Relaxed crystal structures

Ba2Pb (Pnma), relaxed in r2SCAN:
{"group": "Pnma", "cell": {"a": 8.855, "b": 5.742, "c": 10.702}, "sites": [["Pb", "4c", 0.2509, 0.25, 0.1005], ["Ba", "4c", 0.3453, 0.25, 0.4193], ["Ba", "4c", 0.4816, 0.25, 0.8208]]}

KCuS (Cmcm), relaxed in r2SCAN:
{"group": "Cmcm", "cell": {"a": 6.424, "b": 7.981, "c": 5.849}, "sites": [["K", "4c", 0, 0.3683, 0.25], ["Cu", "4a", 0, 0, 0], ["S", "4c", 0, 0.8044, 0.25]]}

K2Se (Pnma), relaxed in r2SCAN:
{"group": "Pnma", "cell": {"a": 8.229, "b": 5.035, "c": 9.87}, "sites": [["Se", "4c", 0.2492, 0.25, 0.1128], ["K", "4c", 0.3516, 0.25, 0.4267], ["K", "4c", 0.4755, 0.25, 0.8266]]}
